Relaxed structures from a DFT study of B at the coincidence interface of Ru(0001) with N-terminated TiN(111)

They can include metastable forms and reference structures, such as a clean host or a free molecule. Learned potentials proposed many of the starting structures, and made any amorphous part.

A periodic cell (BN52Ru96Ti39), relaxed in r2SCAN with the first 42 atoms held:
188
Lattice="10.8172 0 0 -5.4086 9.368 0 0 0 21.232" pbc="T T T"
Ti 9.142 0.447 17.533
Ti 2.053 4.12 17.533
Ti -0.006 6.266 17.526
Ti 2.904 6.96 17.526
Ti -2.039 8.423 17.533
Ti 0.849 9.133 17.526
Ti 4.146 1.973 17.613
Ti 7.047 2.635 17.568
Ti -0.863 3.334 17.613
Ti 4.995 4.84 17.568
Ti -2.886 5.515 17.568
Ti 5.872 7.684 17.613
Ti 1.249 1.207 17.658
N 6.658 4.33 18.434
N 5.812 1.442 18.498
N 8.687 2.13 18.496
N 3.737 3.673 18.496
N -1.236 5.042 18.498
N 4.58 6.506 18.498
N -3.269 7.188 18.496
N 1.652 5.78 18.646
N -0.401 7.94 18.646
N 2.496 8.638 18.646
N 2.963 0.699 18.653
N 0.832 2.946 18.653
N 5.36 9.345 18.653
Ru 1.287 4.35 20.306
Ru -1.457 8.971 20.306
Ru 3.917 9.037 20.306
Ru 2.669 1.918 20.371
Ru 5.381 1.933 20.412
Ru 8.085 2.048 20.424
Ru -0.076 2.082 20.371
Ru 3.967 4.235 20.424
Ru 6.658 4.33 20.426
Ru -1.445 4.423 20.412
Ru 2.571 6.641 20.393
Ru 5.22 6.634 20.412
Ru -2.897 6.708 20.424
Ru -0.116 6.714 20.393
Ru -4.254 8.991 20.371
Ru 1.291 9.004 20.393
Ru -0.114 0.439 1.207
Ru 2.585 0.422 1.207
Ru 5.285 0.417 1.22
Ru 8.005 0.431 1.211
Ru -1.447 2.778 1.236
Ru 1.252 2.77 1.205
Ru 3.942 2.754 1.237
Ru 6.654 2.776 1.248
Ru -2.822 5.115 1.248
Ru -0.096 5.11 1.219
Ru 2.593 5.107 1.209
Ru 5.3 5.108 1.25
Ru -4.182 7.465 1.239
Ru -1.468 7.457 1.209
Ru 1.24 7.454 1.208
Ru 3.941 7.471 1.22
Ru -0.118 1.995 3.35
Ru 7.998 1.993 3.349
Ru 1.239 4.336 3.336
Ru 3.939 4.329 3.349
Ru -0.122 6.676 3.342
Ru 2.582 6.673 3.342
Ru -1.475 9.013 3.341
Ru 1.234 9.018 3.337
Ru 3.93 9.025 3.34
Ru 2.589 1.985 3.351
Ru 5.294 1.982 3.357
Ru -1.47 4.343 3.351
Ru 6.643 4.336 3.365
Ru -2.832 6.674 3.355
Ru 5.28 6.672 3.359
Ru -4.183 9.02 3.354
Ru -0.129 0.433 5.487
Ru 2.576 0.442 5.489
Ru 5.269 0.436 5.518
Ru 7.979 0.431 5.511
Ru -1.485 2.768 5.488
Ru 1.216 2.777 5.482
Ru 3.919 2.778 5.49
Ru 6.621 2.761 5.462
Ru -2.828 5.107 5.501
Ru -0.131 5.112 5.507
Ru 2.567 5.121 5.501
Ru 5.271 5.121 5.495
Ru -4.189 7.47 5.496
Ru -1.473 7.463 5.477
Ru 1.218 7.455 5.51
Ru 3.913 7.468 5.48
Ru -0.142 1.993 7.593
Ru 2.56 2.001 7.596
Ru 7.941 2.009 7.624
Ru -1.496 4.326 7.644
Ru 1.218 4.333 7.606
Ru 3.928 4.345 7.63
Ru 6.617 4.267 7.618
Ru -2.8 6.698 7.599
Ru -0.15 6.675 7.643
Ru 2.575 6.697 7.649
Ru 5.203 6.713 7.622
Ru -4.195 9.035 7.604
Ru -1.502 9.005 7.616
Ru 1.199 9.013 7.634
Ru 3.915 9.016 7.621
Ru 5.275 2.013 7.655
B 6.6 5.845 8.898
Ru -0.113 0.407 9.649
Ru 7.95 0.388 9.668
Ru 2.601 0.494 9.651
Ru 5.255 0.458 9.694
Ru 9.278 2.659 9.666
Ru 1.162 2.779 9.655
Ru 3.837 2.849 9.671
Ru -0.163 5.076 9.676
Ru 2.491 5.164 9.677
Ru -1.414 7.491 9.714
Ru 1.19 7.461 9.702
Ru 6.55 2.693 9.822
Ru 3.873 7.514 9.778
Ru -4.122 7.596 9.86
Ru -2.688 4.97 9.96
Ru 5.126 5.133 10.054
N 6.678 4.284 11.386
N 2.537 8.618 11.444
N 5.868 1.422 11.474
N -1.215 5.086 11.506
N 1.68 5.779 11.504
N 4.573 6.508 11.491
N -0.365 7.936 11.466
N 0.006 0.003 11.616
N 2.931 0.688 11.631
N 8.801 2.179 11.594
N 0.884 2.908 11.634
N 3.767 3.563 11.576
N -3.288 7.258 11.615
Ti 7.555 0.95 12.527
Ti -0.37 1.7 12.497
Ti 2.537 2.374 12.508
Ti 5.462 3.084 12.53
Ti 8.38 3.865 12.547
Ti 3.332 5.257 12.522
Ti 4.623 0.234 12.551
Ti 0.452 4.593 12.551
Ti 6.258 6.029 12.551
Ti -1.637 6.78 12.568
Ti 1.271 7.449 12.576
Ti 4.159 8.166 12.588
Ti -3.75 8.912 12.573
N 7.092 2.645 13.823
N 5.017 4.807 13.819
N -2.896 5.524 13.828
N 0.019 6.249 13.835
N 2.933 6.962 13.832
N 0.86 9.137 13.824
N 9.177 0.474 13.854
N 1.268 1.211 13.902
N 4.186 1.932 13.853
N -0.82 3.366 13.858
N 2.091 4.092 13.86
N 5.847 7.682 13.859
N -2.047 8.424 13.871
Ti 5.841 1.422 15.042
Ti 8.745 2.156 15.04
Ti 3.759 3.619 15.041
Ti 6.672 4.327 15.022
Ti -1.218 5.06 15.047
Ti 1.688 5.8 15.042
Ti 4.58 6.503 15.044
Ti -0.378 7.92 15.045
Ti 2.488 8.645 15.045
Ti 2.943 0.728 15.082
Ti 0.838 2.889 15.075
Ti -3.305 7.207 15.055
Ti -5.392 9.364 15.082
N 7.505 0.959 16.244
N 5.417 3.123 16.216
N 8.339 3.845 16.218
N 3.333 5.286 16.242
N 6.253 6.013 16.219
N -1.648 6.74 16.247
N 4.592 0.247 16.262
N -0.392 1.685 16.29
N 2.5 2.4 16.287
N 0.427 4.572 16.256
N 1.259 7.452 16.268
N 4.168 8.171 16.259
N -3.739 8.907 16.292

A periodic cell (BN52Ru96Ti39), relaxed in r2SCAN with the first 42 atoms held:
188
Lattice="10.8172 0 0 -5.4086 9.368 0 0 0 21.232" pbc="T T T"
Ti 9.142 0.447 17.533
Ti 2.053 4.12 17.533
Ti -0.006 6.266 17.526
Ti 2.904 6.96 17.526
Ti -2.039 8.423 17.533
Ti 0.849 9.133 17.526
Ti 4.146 1.973 17.613
Ti 7.047 2.635 17.568
Ti -0.863 3.334 17.613
Ti 4.995 4.84 17.568
Ti -2.886 5.515 17.568
Ti 5.872 7.684 17.613
Ti 1.249 1.207 17.658
N 6.658 4.33 18.434
N 5.812 1.442 18.498
N 8.687 2.13 18.496
N 3.737 3.673 18.496
N -1.236 5.042 18.498
N 4.58 6.506 18.498
N -3.269 7.188 18.496
N 1.652 5.78 18.646
N -0.401 7.94 18.646
N 2.496 8.638 18.646
N 2.963 0.699 18.653
N 0.832 2.946 18.653
N 5.36 9.345 18.653
Ru 1.287 4.35 20.306
Ru -1.457 8.971 20.306
Ru 3.917 9.037 20.306
Ru 2.669 1.918 20.371
Ru 5.381 1.933 20.412
Ru 8.085 2.048 20.424
Ru -0.076 2.082 20.371
Ru 3.967 4.235 20.424
Ru 6.658 4.33 20.426
Ru -1.445 4.423 20.412
Ru 2.571 6.641 20.393
Ru 5.22 6.634 20.412
Ru -2.897 6.708 20.424
Ru -0.116 6.714 20.393
Ru -4.254 8.991 20.371
Ru 1.291 9.004 20.393
Ru -0.107 0.438 1.205
Ru 2.592 0.419 1.205
Ru 5.293 0.415 1.218
Ru 8.012 0.43 1.207
Ru -1.44 2.776 1.235
Ru 1.259 2.766 1.205
Ru 3.95 2.751 1.235
Ru 6.662 2.775 1.245
Ru -2.816 5.112 1.245
Ru -0.089 5.108 1.217
Ru 2.601 5.106 1.207
Ru 5.307 5.104 1.245
Ru -4.175 7.463 1.235
Ru -1.461 7.455 1.207
Ru 1.248 7.453 1.202
Ru 3.948 7.468 1.217
Ru 5.313 1.982 3.349
Ru 8.009 1.992 3.344
Ru -1.458 4.34 3.349
Ru 1.254 4.331 3.331
Ru 3.956 4.326 3.344
Ru -2.814 6.669 3.344
Ru -0.107 6.672 3.332
Ru 2.599 6.669 3.331
Ru 5.295 6.665 3.348
Ru -1.458 9.006 3.331
Ru 1.25 9.014 3.332
Ru 3.945 9.017 3.33
Ru -0.102 1.991 3.351
Ru 2.602 1.982 3.351
Ru 6.656 4.33 3.357
Ru -4.167 9.012 3.351
Ru -0.107 0.418 5.475
Ru 2.605 0.431 5.476
Ru 5.302 0.431 5.498
Ru 8.001 0.426 5.494
Ru -1.466 2.765 5.484
Ru 1.238 2.773 5.475
Ru 3.951 2.776 5.484
Ru 6.645 2.775 5.497
Ru -2.811 5.1 5.498
Ru -0.111 5.109 5.498
Ru 2.6 5.116 5.493
Ru 5.311 5.116 5.497
Ru -4.157 7.448 5.485
Ru -1.456 7.448 5.494
Ru 1.245 7.452 5.494
Ru 3.954 7.45 5.498
Ru -0.119 1.979 7.576
Ru 2.597 2.001 7.576
Ru 5.3 1.996 7.641
Ru 7.981 1.993 7.619
Ru -1.467 4.321 7.64
Ru 1.248 4.342 7.576
Ru 3.968 4.347 7.619
Ru -2.805 6.646 7.619
Ru -0.1 6.666 7.63
Ru 2.597 6.68 7.63
Ru 5.31 6.668 7.64
Ru -4.151 9.006 7.576
Ru -1.448 9.003 7.577
Ru 1.237 9.008 7.631
Ru 3.936 9.008 7.577
Ru 6.653 4.329 7.675
Ru -0.095 0.357 9.592
Ru 2.651 0.47 9.591
Ru 1.18 2.793 9.592
Ru 8.004 0.365 9.677
Ru 5.286 0.467 9.698
Ru -1.51 2.653 9.673
Ru 3.877 2.869 9.672
Ru -0.14 5.075 9.696
Ru 2.545 5.142 9.675
Ru 3.992 7.444 9.698
Ru -4.041 7.464 9.673
Ru -1.41 7.48 9.675
Ru 1.241 7.451 9.699
Ru 6.582 2.728 9.776
Ru -2.744 5.066 9.774
Ru 5.301 5.193 9.775
B 1.248 1.208 11.265
N 6.659 4.328 11.306
N 5.819 1.426 11.467
N -1.223 5.058 11.47
N 1.654 5.769 11.462
N 4.562 6.509 11.468
N -0.409 7.947 11.457
N 2.507 8.644 11.46
N 0.148 0.196 11.624
N 2.675 0.761 11.623
N 8.817 2.163 11.596
N 0.922 2.666 11.624
N 3.702 3.544 11.597
N -3.359 7.284 11.594
Ti 4.546 0.239 12.519
Ti 7.497 0.958 12.507
Ti 5.419 3.105 12.473
Ti 8.342 3.87 12.473
Ti 0.442 4.546 12.518
Ti 3.32 5.29 12.505
Ti 6.22 6.018 12.472
Ti -1.656 6.744 12.509
Ti 4.172 8.208 12.517
Ti 1.25 7.453 12.551
Ti -0.516 1.737 12.774
Ti 2.59 2.471 12.772
Ti -3.734 8.783 12.772
N 7.063 2.658 13.805
N 5.008 4.816 13.804
N -2.913 5.517 13.804
N 0.008 6.236 13.795
N 2.926 6.986 13.795
N 0.816 9.138 13.795
N 9.136 0.467 13.864
N 4.194 1.921 13.869
N -0.841 3.401 13.87
N 2.074 4.115 13.864
N 5.805 7.668 13.868
N -2.052 8.409 13.864
N 1.249 1.208 13.99
Ti 5.802 1.432 15.018
Ti 6.659 4.33 15.002
Ti -1.222 5.038 15.017
Ti 1.681 5.782 15.016
Ti 4.577 6.521 15.017
Ti -0.413 7.914 15.016
Ti 2.481 8.663 15.016
Ti 0.009 0.005 15.13
Ti 2.911 0.734 15.13
Ti 8.708 2.169 15.069
Ti 0.828 2.883 15.131
Ti 3.761 3.636 15.069
Ti -3.312 7.186 15.069
N 7.485 0.956 16.242
N 5.418 3.13 16.219
N 8.317 3.856 16.219
N 3.323 5.301 16.241
N 6.24 6.004 16.218
N -1.65 6.734 16.242
N 1.249 7.453 16.246
N 4.593 0.235 16.259
N -0.414 1.69 16.312
N 2.499 2.406 16.311
N 0.42 4.59 16.259
N 4.144 8.166 16.259
N -3.745 8.895 16.312

A periodic cell (BN52Ru95Ti39), relaxed in r2SCAN with the first 42 atoms held:
187
Lattice="10.8172 0 0 -5.4086 9.368 0 0 0 21.232" pbc="T T T"
Ti 9.142 0.447 17.533
Ti 2.053 4.12 17.533
Ti -0.006 6.266 17.526
Ti 2.904 6.96 17.526
Ti -2.039 8.423 17.533
Ti 0.849 9.133 17.526
Ti 4.146 1.973 17.613
Ti 7.047 2.635 17.568
Ti -0.863 3.334 17.613
Ti 4.995 4.84 17.568
Ti -2.886 5.515 17.568
Ti 5.872 7.684 17.613
Ti 1.249 1.207 17.658
N 6.658 4.33 18.434
N 5.812 1.442 18.498
N 8.687 2.13 18.496
N 3.737 3.673 18.496
N -1.236 5.042 18.498
N 4.58 6.506 18.498
N -3.269 7.188 18.496
N 1.652 5.78 18.646
N -0.401 7.94 18.646
N 2.496 8.638 18.646
N 2.963 0.699 18.653
N 0.832 2.946 18.653
N 5.36 9.345 18.653
Ru 1.287 4.35 20.306
Ru -1.457 8.971 20.306
Ru 3.917 9.037 20.306
Ru 2.669 1.918 20.371
Ru 5.381 1.933 20.412
Ru 8.085 2.048 20.424
Ru -0.076 2.082 20.371
Ru 3.967 4.235 20.424
Ru 6.658 4.33 20.426
Ru -1.445 4.423 20.412
Ru 2.571 6.641 20.393
Ru 5.22 6.634 20.412
Ru -2.897 6.708 20.424
Ru -0.116 6.714 20.393
Ru -4.254 8.991 20.371
Ru 1.291 9.004 20.393
Ru -0.094 0.434 1.206
Ru 2.608 0.413 1.207
Ru 5.311 0.412 1.226
Ru 8.026 0.425 1.216
Ru 3.965 2.749 1.237
Ru -1.425 2.774 1.237
Ru 1.272 2.763 1.21
Ru -2.801 5.11 1.249
Ru -0.074 5.105 1.224
Ru 2.617 5.103 1.215
Ru -1.446 7.449 1.214
Ru 1.261 7.449 1.21
Ru -4.161 7.459 1.24
Ru 3.961 7.462 1.224
Ru 6.676 2.769 1.256
Ru 5.319 5.1 1.25
Ru 1.285 4.323 3.344
Ru -1.429 8.995 3.339
Ru 3.983 9.006 3.336
Ru -0.061 1.981 3.358
Ru 2.63 1.971 3.358
Ru 5.344 1.972 3.363
Ru 8.043 1.984 3.361
Ru -1.426 4.338 3.364
Ru 3.989 4.317 3.365
Ru 6.688 4.32 3.365
Ru -2.78 6.659 3.357
Ru -0.074 6.664 3.351
Ru 2.632 6.66 3.352
Ru 5.326 6.654 3.358
Ru -4.136 9.005 3.354
Ru 1.281 9.005 3.352
Ru -0.052 0.404 5.492
Ru 2.651 0.416 5.492
Ru 5.351 0.401 5.515
Ru 8.063 0.393 5.499
Ru -1.387 2.769 5.453
Ru 1.294 2.752 5.501
Ru 3.983 2.767 5.464
Ru 6.701 2.763 5.511
Ru -2.758 5.087 5.512
Ru -0.055 5.099 5.532
Ru 2.656 5.104 5.526
Ru 5.363 5.088 5.523
Ru -4.106 7.44 5.497
Ru -1.403 7.439 5.516
Ru 1.298 7.449 5.51
Ru 4.006 7.437 5.518
Ru -0.046 1.962 7.607
Ru 2.676 1.971 7.608
Ru 5.322 1.974 7.61
Ru 8.131 1.991 7.579
Ru 1.319 4.31 7.621
Ru -2.746 6.624 7.627
Ru 5.385 6.633 7.634
Ru -4.087 8.994 7.605
Ru -1.393 8.987 7.626
Ru 4.022 8.991 7.617
Ru -1.404 4.307 7.666
Ru 4.046 4.299 7.659
Ru 6.721 4.281 7.683
Ru -0.017 6.655 7.657
Ru 2.661 6.662 7.655
Ru 1.315 8.985 7.689
B 6.742 1.548 9
Ru -0.014 0.347 9.662
Ru 2.685 0.463 9.658
Ru -1.359 2.695 9.706
Ru 1.259 2.745 9.65
Ru 3.926 2.823 9.741
Ru -0.048 5.073 9.736
Ru 2.651 5.114 9.7
Ru -3.993 7.437 9.678
Ru -1.352 7.426 9.675
Ru 1.338 7.397 9.746
Ru 4.097 7.361 9.673
Ru -2.676 5.078 9.799
Ru 5.412 5.14 9.79
Ru 8.136 0.348 9.871
Ru 5.333 0.381 9.907
N 6.65 4.4 11.349
N 1.602 5.805 11.434
N 8.675 2.109 11.461
N -1.267 5.097 11.464
N 4.501 6.5 11.506
N -0.434 8.007 11.453
N 2.444 8.632 11.54
N 10.763 0.04 11.638
N 2.883 0.709 11.642
N 5.736 1.446 11.576
N 0.82 2.918 11.613
N 3.676 3.621 11.561
N -3.38 7.261 11.596
Ti 5.398 3.137 12.428
Ti 8.263 3.865 12.434
Ti -0.445 1.737 12.511
Ti 2.467 2.394 12.519
Ti 6.171 6.044 12.485
Ti -1.708 6.776 12.531
Ti 4.107 8.186 12.541
Ti -3.807 8.921 12.518
Ti 4.545 0.244 12.617
Ti 7.445 1 12.557
Ti 0.374 4.608 12.56
Ti 3.26 5.286 12.561
Ti 1.219 7.462 12.594
N 7.042 2.675 13.802
N -0.88 3.376 13.818
N 4.972 4.829 13.807
N -2.936 5.535 13.804
N -0.036 6.265 13.823
N 2.888 6.982 13.838
N 0.801 9.145 13.847
N 9.12 0.494 13.857
N 1.216 1.22 13.893
N 4.13 1.953 13.865
N 2.041 4.103 13.851
N 5.798 7.702 13.863
N -2.112 8.422 13.879
Ti 5.793 1.445 15.049
Ti 8.72 2.178 15.035
Ti 3.721 3.626 15.039
Ti 6.635 4.342 14.987
Ti -1.252 5.055 15.025
Ti 1.638 5.8 15.042
Ti 4.534 6.521 15.04
Ti -3.341 7.221 15.047
Ti -0.424 7.916 15.05
Ti 2.447 8.657 15.045
Ti 10.786 0.014 15.076
Ti 2.883 0.739 15.087
Ti 0.81 2.906 15.068
N 7.479 0.975 16.238
N 5.391 3.137 16.211
N 8.307 3.856 16.206
N 3.307 5.295 16.239
N 6.223 6.02 16.21
N -1.68 6.739 16.24
N 4.563 0.255 16.258
N -0.422 1.697 16.283
N 2.474 2.405 16.288
N 0.4 4.577 16.257
N 1.235 7.457 16.268
N 4.144 8.181 16.258
N -3.767 8.908 16.289

A periodic cell (BN52Ru96Ti39), relaxed in r2SCAN with the first 42 atoms held:
188
Lattice="10.8172 0 0 -5.4086 9.368 0 0 0 21.232" pbc="T T T"
Ti 9.142 0.447 17.533
Ti 2.053 4.12 17.533
Ti -0.006 6.266 17.526
Ti 2.904 6.96 17.526
Ti -2.039 8.423 17.533
Ti 0.849 9.133 17.526
Ti 4.146 1.973 17.613
Ti 7.047 2.635 17.568
Ti -0.863 3.334 17.613
Ti 4.995 4.84 17.568
Ti -2.886 5.515 17.568
Ti 5.872 7.684 17.613
Ti 1.249 1.207 17.658
N 6.658 4.33 18.434
N 5.812 1.442 18.498
N 8.687 2.13 18.496
N 3.737 3.673 18.496
N -1.236 5.042 18.498
N 4.58 6.506 18.498
N -3.269 7.188 18.496
N 1.652 5.78 18.646
N -0.401 7.94 18.646
N 2.496 8.638 18.646
N 2.963 0.699 18.653
N 0.832 2.946 18.653
N 5.36 9.345 18.653
Ru 1.287 4.35 20.306
Ru -1.457 8.971 20.306
Ru 3.917 9.037 20.306
Ru 2.669 1.918 20.371
Ru 5.381 1.933 20.412
Ru 8.085 2.048 20.424
Ru -0.076 2.082 20.371
Ru 3.967 4.235 20.424
Ru 6.658 4.33 20.426
Ru -1.445 4.423 20.412
Ru 2.571 6.641 20.393
Ru 5.22 6.634 20.412
Ru -2.897 6.708 20.424
Ru -0.116 6.714 20.393
Ru -4.254 8.991 20.371
Ru 1.291 9.004 20.393
Ru -0.111 0.425 1.205
Ru 2.591 0.407 1.204
Ru 5.289 0.403 1.216
Ru 8.012 0.419 1.208
Ru 3.947 2.74 1.234
Ru -1.443 2.763 1.236
Ru 1.257 2.754 1.205
Ru 6.659 2.762 1.244
Ru -2.818 5.1 1.245
Ru -0.089 5.095 1.217
Ru 2.598 5.093 1.206
Ru 5.304 5.091 1.242
Ru -1.463 7.443 1.205
Ru 1.245 7.44 1.202
Ru -4.177 7.451 1.234
Ru 3.945 7.455 1.217
Ru -0.106 1.965 3.347
Ru 5.307 1.956 3.346
Ru 8.002 1.966 3.347
Ru 1.249 4.304 3.332
Ru 3.95 4.298 3.345
Ru -2.818 6.642 3.343
Ru -0.116 6.644 3.332
Ru 2.594 6.638 3.329
Ru 5.292 6.638 3.345
Ru -4.171 8.987 3.346
Ru -1.465 8.979 3.33
Ru 1.241 8.987 3.327
Ru 3.942 8.993 3.331
Ru 2.597 1.956 3.35
Ru -1.463 4.313 3.35
Ru 6.651 4.303 3.355
Ru -0.107 0.384 5.474
Ru 2.594 0.392 5.481
Ru 5.282 0.39 5.497
Ru 7.99 0.378 5.483
Ru -1.469 2.719 5.48
Ru 1.233 2.728 5.485
Ru 3.938 2.73 5.489
Ru 6.632 2.731 5.494
Ru -2.82 5.057 5.5
Ru -0.117 5.059 5.506
Ru 2.59 5.072 5.499
Ru 5.301 5.069 5.491
Ru -4.166 7.406 5.478
Ru -1.467 7.408 5.5
Ru 1.236 7.399 5.478
Ru 3.946 7.403 5.485
Ru -0.116 1.932 7.59
Ru 2.582 1.943 7.604
Ru 5.292 1.935 7.648
Ru 7.959 1.939 7.601
Ru -1.486 4.265 7.632
Ru 1.244 4.27 7.607
Ru 3.959 4.288 7.625
Ru -2.819 6.592 7.619
Ru -0.117 6.606 7.619
Ru 2.59 6.623 7.626
Ru 5.307 6.61 7.62
Ru 1.187 8.932 7.574
Ru 3.947 8.95 7.562
Ru -4.152 8.955 7.564
Ru -1.473 8.96 7.609
Ru 6.644 4.269 7.672
Ru -0.058 0.324 9.588
Ru 7.957 0.252 9.558
Ru 2.605 0.432 9.648
Ru 9.287 2.605 9.638
Ru 5.295 0.376 9.734
Ru 1.173 2.725 9.668
Ru 3.871 2.8 9.685
Ru -0.163 5.024 9.675
Ru 2.555 5.1 9.687
Ru -4.067 7.414 9.673
Ru -1.427 7.403 9.674
Ru 1.211 7.352 9.676
Ru 4.01 7.371 9.658
Ru 6.581 2.649 9.789
Ru -2.755 4.995 9.784
Ru 5.316 5.134 9.751
B 9.247 0.63 11.271
N 6.692 4.3 11.315
N 1.681 5.864 11.446
N -0.356 7.987 11.418
N 5.873 1.434 11.491
N 3.726 3.609 11.547
N -1.226 5.091 11.47
N 4.55 6.521 11.497
N 2.717 8.928 11.526
N 10.636 0.157 11.632
N 2.895 0.707 11.612
N 8.892 2.054 11.642
N 0.844 2.903 11.647
N -3.354 7.284 11.566
Ti 4.582 0.255 12.55
Ti 2.527 2.406 12.506
Ti 5.414 3.13 12.482
Ti 8.386 3.866 12.486
Ti 0.45 4.648 12.516
Ti 3.32 5.281 12.536
Ti 6.246 6.01 12.457
Ti -1.661 6.797 12.515
Ti -3.813 8.934 12.492
Ti 1.268 7.492 12.569
Ti 7.409 1.028 12.726
Ti 4.181 8.073 12.668
Ti -0.284 1.846 12.819
N 4.168 1.957 13.838
N 7.076 2.699 13.838
N 2.087 4.125 13.85
N 5.01 4.824 13.798
N -2.899 5.538 13.775
N 0.017 6.295 13.797
N 2.914 6.985 13.842
N 5.843 7.699 13.846
N -2.08 8.437 13.826
N 0.826 9.152 13.841
N 1.285 1.22 13.922
N -0.827 3.44 13.885
N 9.171 0.506 13.957
Ti 3.754 3.631 15.037
Ti 6.667 4.336 14.989
Ti -1.215 5.077 15.018
Ti 1.69 5.829 15.026
Ti 4.582 6.507 15.047
Ti -3.323 7.224 15.017
Ti -0.387 7.955 15.027
Ti 0 0.015 15.127
Ti 2.906 0.747 15.065
Ti 5.808 1.453 15.059
Ti 8.733 2.183 15.103
Ti 0.862 2.938 15.117
Ti 2.49 8.678 15.069
N 5.405 3.147 16.219
N 8.334 3.88 16.221
N 3.325 5.294 16.241
N 6.252 6.027 16.213
N -1.656 6.758 16.229
N 4.578 0.253 16.261
N 7.489 0.979 16.261
N -0.394 1.704 16.311
N 2.506 2.413 16.298
N 0.425 4.608 16.262
N 1.246 7.462 16.264
N 4.165 8.171 16.271
N -3.737 8.907 16.292
